Relaxed point defects in CdGeN2 (Pna21)

Each is one defect in a periodic cell, named by the atoms that it adds and removes. Nearby atoms may have rearranged, and its site needn't be the most stable one. Unless it was free, the lattice is the bulk crystal's, which may come from another functional.

One N vacancy (Cd16Ge16N31, net moment 0.8 μB), relaxed in r2SCAN:
63
Lattice="-5.6127 -6.8922 5.4256 5.6127 -6.8922 5.4256 5.6127 6.8922 5.4256" pbc="T T T"
Cd 2.372 -2.592 2.711
Cd -0.448 -0.848 2.706
Ge 2.432 0.868 2.726
N -0.263 -4.09 4.569
N 2.532 0.644 4.572
N 4.962 -1.043 4.911
N 2.17 -2.361 4.961
N -0.636 -1.086 4.958
N 4.968 5.818 4.973
Cd 0.439 -6.05 5.41
Cd -2.36 -4.298 5.412
Cd 3.274 -4.294 5.438
Ge 0.375 -2.584 5.434
Ge 3.176 -0.858 5.424
Cd 3.241 2.602 5.41
N -2.531 -7.524 7.277
N 3.067 -7.515 7.278
N 0.264 -2.791 7.281
N 3.121 -0.653 7.282
N 5.885 4.077 7.288
N 0.646 -5.768 7.662
N 6.251 -5.79 7.697
N -2.204 -4.496 7.678
N 3.495 -4.498 7.696
N 6.249 1.057 7.676
N 3.453 2.35 7.665
Cd 2.387 -9.487 8.116
Cd -0.425 -7.714 8.103
Ge 2.448 -6.001 8.15
Ge -0.392 -4.283 8.146
Cd 2.353 -2.595 8.139
Cd 7.781 -2.611 8.083
Cd 5.215 -0.952 8.085
Cd -0.472 -0.861 8.147
Ge 5.295 -4.259 8.246
Ge 2.454 0.851 8.158
Ge 8.045 0.855 8.159
Ge 5.244 2.568 8.15
N -0.246 -10.946 10.023
N 2.538 -6.245 9.996
N -0.279 -4.07 9.992
N 2.548 0.637 10.001
N 8.153 0.648 10.003
N 5.326 -4.133 10.112
N 2.192 -9.241 10.354
N 2.156 -2.358 10.388
N 7.757 -2.36 10.367
N 4.973 -1.115 10.357
Cd 0.44 -6.015 10.841
Cd 0.444 -12.914 10.864
Ge 0.393 -9.403 10.859
Ge 3.188 -7.748 10.858
Cd 6.066 -6.073 10.887
Cd 3.218 -4.296 10.876
Ge 0.364 -2.574 10.868
Ge 5.979 -2.599 10.902
Ge 3.179 -0.869 10.857
Ge 8.782 -0.862 10.858
N 3.036 -7.569 12.715
N 5.888 -2.797 12.743
N 6.265 -5.821 13.132
N 3.457 -4.546 13.121
Ge 5.254 -4.312 13.598
